Relaxed structures from a DFT study of gaseous GaMe2F; name: fluorodimethylgallium

They can include metastable forms and fragments. An ion may have rearranged or come apart. Learned potentials proposed many of the starting structures.

The neutral form of GaMe2F (2 C, 1 F, 1 Ga and 6 H atoms, singlet), relaxed in ωB97X-D3(BJ):
10
pbc="F F F"
Ga 0.12 0.167 -0.448
C 0.677 -1.682 -0.169
H 1.763 -1.755 -0.27
H 0.389 -2.065 0.811
H 0.236 -2.317 -0.942
C -0.795 1.516 0.626
H -0.224 2.447 0.611
H -0.936 1.202 1.661
H -1.774 1.726 0.189
F 0.546 0.763 -2.07

The cation of GaMe2F (2 C, 1 F, 1 Ga and 6 H atoms, charge +1, doublet), relaxed in ωB97X-D3(BJ):
10
pbc="F F F"
Ga -0.033 0.397 -0.805
C 0.806 -1.567 -0.048
H 1.812 -1.405 -0.434
H 0.65 -1.52 1.026
H 0.143 -2.199 -0.638
C -0.838 1.383 0.65
H -0.06 1.62 1.376
H -1.611 0.761 1.102
H -1.265 2.292 0.22
F 0.396 0.237 -2.45

The anion of GaMe2F (2 C, 1 F, 1 Ga and 6 H atoms, charge -1, doublet), relaxed in ωB97X-D3(BJ):
10
pbc="F F F"
Ga 0.844 -0.382 0.185
C 0.615 1.216 -1.046
H 1.501 1.373 -1.668
H -0.243 1.042 -1.71
H 0.428 2.132 -0.474
C -0.818 -0.821 1.266
H -1.665 -0.971 0.583
H -1.07 -0.007 1.955
H -0.684 -1.737 1.851
F 1.091 -1.844 -0.943
